Relaxed structures: Pm-3m ZrRu(110) on Fm-3m Co2MnSi(110)

3 cells of ZrRu(110) on 2 of Co2MnSi(110), with [1-11] along [001]; the film is strained by −1.1% and −1.1% in the plane and +1.1% along its normal. The learned potential PET-MAD placed the film on the substrate, for up to three pairs of terminations. DFT then relaxed up to 6 Å on each side of the interface, with the rest of the substrate held and the rest of the film rigid, and the same atoms of each slab alone.

The interface (24 Co, 12 Mn, 15 Ru, 12 Si and 15 Zr atoms), relaxed in r2SCAN+rVV10:
78
Lattice="0 5.573 0 -7.8814 0 0 0 0 34.56" pbc="T T F"
Si -5.911 0 6.559
Si -1.97 0 6.559
Co -3.941 1.393 6.559
Co 0 1.393 6.559
Mn -5.911 2.787 6.559
Mn -1.97 2.787 6.559
Co -3.941 4.18 6.559
Co 0 4.18 6.559
Mn -3.941 0 8.529
Mn 0 0 8.529
Co -5.911 1.393 8.529
Co -1.97 1.393 8.529
Si -3.941 2.787 8.529
Si 0 2.787 8.529
Co -5.911 4.18 8.529
Co -1.97 4.18 8.529
Si -5.911 0 10.499
Si -1.97 0 10.499
Co -3.941 1.393 10.499
Co 0 1.393 10.499
Mn -5.911 2.787 10.499
Mn -1.97 2.787 10.499
Co -3.941 4.18 10.499
Co 0 4.18 10.499
Mn -0.003 0.002 12.463
Co -5.912 1.395 12.476
Co -1.971 1.391 12.473
Si -3.941 2.782 12.46
Si -0.002 2.792 12.46
Co -5.913 4.178 12.477
Co -1.973 4.182 12.472
Mn -3.94 5.571 12.464
Si -5.911 0 14.425
Co -7.876 1.408 14.421
Co -3.937 1.378 14.435
Mn -1.97 2.788 14.44
Co -3.949 4.165 14.421
Co -0.001 4.197 14.433
Si -1.971 0.001 14.465
Mn -5.912 2.785 14.456
Mn -7.863 0.068 16.389
Co -5.886 1.392 16.436
Co -1.995 1.415 16.425
Si -3.927 2.777 16.376
Si -0.014 2.797 16.378
Co -5.939 4.177 16.438
Co -1.944 4.172 16.409
Mn -3.961 5.504 16.39
Zr -5.901 2.776 18.648
Zr -3.257 0.96 18.704
Ru -0.598 1.815 18.697
Ru -3.318 3.724 18.692
Zr -0.665 4.583 18.698
Ru -5.902 5.563 18.728
Zr -7.21 0.908 21.003
Ru -4.588 1.859 21.039
Zr -1.96 2.773 21.015
Ru -7.215 3.687 21.038
Zr -4.594 4.636 21.002
Ru -1.961 5.558 21.031
Zr -3.275 0.915 23.333
Ru -0.647 1.844 23.333
Zr -5.902 2.772 23.333
Ru -3.275 3.701 23.333
Zr -0.647 4.63 23.333
Ru -5.902 5.559 23.333
Zr -7.212 0.915 25.695
Ru -4.589 1.844 25.672
Zr -1.958 2.773 25.695
Ru -7.216 3.701 25.672
Zr -4.585 4.631 25.695
Ru -1.962 5.559 25.672
Ru -0.646 1.841 27.782
Ru -3.274 3.698 27.782
Ru -5.901 5.556 27.782
Zr -3.271 0.917 28.047
Zr -5.898 2.775 28.047
Zr -0.644 4.633 28.047

The strained slab of Pm-3m ZrRu(110) alone (15 Ru and 15 Zr atoms), relaxed in r2SCAN+rVV10:
30
Lattice="0 5.573 0 -7.8814 0 0 0 0 23.04" pbc="T T F"
Zr -3.277 0.922 6.825
Zr -5.904 2.78 6.825
Zr -0.65 4.637 6.825
Ru -0.651 1.85 7.084
Ru -3.278 3.708 7.084
Ru -5.905 5.566 7.084
Zr -7.218 0.922 9.187
Ru -4.591 1.851 9.21
Zr -1.964 2.78 9.187
Ru -7.218 3.708 9.21
Zr -4.591 4.637 9.187
Ru -1.964 5.566 9.21
Zr -3.277 0.922 11.518
Ru -0.65 1.851 11.518
Zr -5.905 2.779 11.518
Ru -3.277 3.708 11.518
Zr -0.65 4.637 11.518
Ru -5.905 5.566 11.518
Zr -7.215 0.922 13.88
Ru -4.592 1.851 13.857
Zr -1.961 2.78 13.88
Ru -7.219 3.708 13.857
Zr -4.588 4.638 13.88
Ru -1.964 5.566 13.857
Ru -0.649 1.847 15.967
Ru -3.276 3.705 15.967
Ru -5.904 5.563 15.967
Zr -3.274 0.924 16.232
Zr -5.901 2.782 16.232
Zr -0.647 4.639 16.232
